Relaxed structures from a DFT study of C on N's site next to Ge on Si's site in Si3N4 (P63/m); on the N site with 3 Si at 1.73 Å

They can include metastable forms, forms that only their symmetry keeps from distorting, and reference structures, such as a clean host or a free molecule. Many lattices were held, and may come from another functional. Learned potentials proposed many of the starting structures, and made any amorphous part.

A supercell with the defect (1 C, 1 Ge, 95 N and 71 Si atoms, charge +1), relaxed in r2SCAN:
168
Lattice="0 -13.173 0 11.4082 -6.5865 0 -3.8027 6.5865 11.6245" pbc="T T T"
N 8.666 -15.38 0.715
Si 10.039 -14.328 0.721
N 5.221 -12.934 0.725
N 1.383 -11.157 0.716
N 8.97 -11.213 0.723
Si -0.217 -10.493 0.723
Si 7.394 -10.496 0.719
N 0.001 -8.784 0.731
N 7.607 -8.784 0.718
N 4.821 -8.737 0.727
Si 1.589 -8.117 0.725
Si 9.197 -8.114 0.719
Si 6.235 -7.741 0.722
N 1.369 -6.401 0.718
N 9.032 -6.389 0.725
N 5.205 -4.677 0.726
N 0.93 -2.217 0.72
Si 5.498 -14.639 0.799
Si 3.612 -4.029 0.798
Ge 2.39 -1.121 0.768
C 3.866 -2.239 1.371
N 10.402 -17.589 2.186
Si 7.908 -15.87 2.186
N 6.398 -15.057 2.198
N 9.987 -13.389 2.18
Si 5.172 -11.977 2.174
Si 9.791 -11.669 2.179
Si 2.191 -11.551 2.195
N 6.585 -10.985 2.178
N 3.802 -10.939 2.181
Si 4.019 -9.225 2.182
N 10.013 -8.572 2.187
N 2.426 -8.545 2.186
N 6.221 -6.801 2.185
Si 1.322 -5.495 2.188
Si 9.012 -5.449 2.182
Si 6.057 -5.086 2.175
N 2.775 -4.578 2.193
N -0.023 -4.419 2.191
N 7.635 -4.399 2.181
Si 0.171 -2.709 2.177
N 2.267 -13.252 2.254
N 3.817 -2.202 3.061
Si 5.487 -14.643 3.573
Si 10.041 -14.322 3.642
N 5.192 -12.955 3.623
N 8.97 -11.212 3.635
Si -0.224 -10.485 3.65
Si 7.394 -10.497 3.634
N -0.001 -8.779 3.642
N 7.604 -8.785 3.643
N 4.819 -8.746 3.642
Si 1.59 -8.123 3.649
Si 9.192 -8.11 3.639
Si 6.231 -7.745 3.64
N 9.025 -6.386 3.64
N 5.201 -4.608 3.621
Si 3.594 -4.012 3.572
N 1.023 -2.204 3.622
Si 2.34 -1.103 3.589
N 8.673 -15.38 3.654
N 1.378 -11.132 3.662
N 1.369 -6.407 3.655
N 2.79 -4.386 5.047
N 6.208 -1.98 5.047
Si 5.183 -12.007 5.088
Si 2.214 -11.641 5.084
N 3.804 -10.975 5.086
N 6.585 -10.997 5.085
Si 4.013 -9.254 5.094
N 2.428 -8.558 5.103
N -1.408 -6.788 5.09
N 6.197 -6.792 5.089
Si 1.372 -5.432 5.08
Si 8.992 -5.435 5.093
Si -1.597 -5.067 5.087
Si 6.022 -5.074 5.088
N -0.002 -4.39 5.086
N 7.606 -4.395 5.083
Si 0.203 -2.678 5.089
Si 7.822 -2.686 5.077
N -1.374 -1.969 5.089
N 2.413 -0.221 5.062
N -1.021 2.177 5.103
N 3.802 -2.196 6.417
N 8.607 -15.338 6.53
N 5.213 -12.965 6.531
N 1.371 -11.222 6.54
N 8.979 -11.203 6.539
Si 7.396 -10.497 6.539
N 4.815 -8.758 6.549
N 7.605 -8.78 6.539
Si 9.196 -8.103 6.544
Si -1.388 -7.741 6.537
Si 6.222 -7.743 6.544
N 1.429 -6.372 6.536
N 9.021 -6.377 6.549
N 5.178 -4.618 6.531
Si 3.6 -3.916 6.515
N 1.016 -2.176 6.535
Si 5.394 -1.51 6.513
Si 2.413 -1.16 6.524
Si -0.208 -10.5 6.554
N -0.002 -8.78 6.567
Si 1.591 -8.101 6.553
Si 5.186 -12.015 7.99
N 3.8 -10.979 7.991
N 6.586 -10.994 7.99
Si 4.003 -9.261 8
N 2.411 -8.562 8.015
N -1.405 -6.796 7.988
N 6.193 -6.792 7.993
Si 1.387 -5.424 7.987
Si -1.59 -5.066 7.99
Si 6.014 -5.07 7.99
N 0.003 -4.391 7.99
N 2.787 -4.398 7.968
N 7.604 -4.389 7.986
Si 0.205 -2.672 7.993
Si 7.805 -2.673 7.982
N -1.376 -1.967 7.994
N 6.215 -1.975 7.966
N 2.405 -0.214 7.974
Si -2.417 1.163 8.001
Si 2.212 1.511 7.991
N -1.016 2.193 8.017
Si 7.395 -10.492 9.441
N 7.602 -8.775 9.447
Si -1.398 -7.738 9.439
Si 6.215 -7.741 9.446
N 1.423 -6.371 9.445
N -2.424 -4.598 9.436
N 5.173 -4.622 9.437
Si 3.596 -3.912 9.428
N 1.017 -2.167 9.439
N 3.8 -2.199 9.397
Si -2.212 -1.513 9.447
Si 5.385 -1.518 9.424
Si 2.424 -1.162 9.429
N 5.215 0.204 9.437
N 1.376 1.958 9.449
N -2.798 4.413 9.438
N 4.807 -8.758 9.452
Si 1.593 -8.093 9.475
N -2.378 0.216 9.454
Si -0.203 2.67 9.477
N -0.004 -8.776 9.567
N -1.402 -6.747 10.845
Si 5.195 -12.026 10.895
N 3.809 -10.987 10.898
N 6.592 -11.003 10.893
Si 4.02 -9.275 10.907
N 2.418 -8.561 10.937
N 6.186 -6.795 10.897
Si 1.386 -5.409 10.888
Si 6.003 -5.075 10.893
Si -1.585 -5.024 10.89
N 0.01 -4.369 10.9
N 2.787 -4.396 10.884
N 7.593 -4.401 10.885
Si 0.215 -2.654 10.898
Si 7.781 -2.687 10.878
N -1.373 -1.964 10.897
N 6.204 -1.983 10.876
N 2.417 -0.221 10.883
Si -2.431 1.158 10.909
Si 2.229 1.495 10.889
N -1.011 2.191 10.942
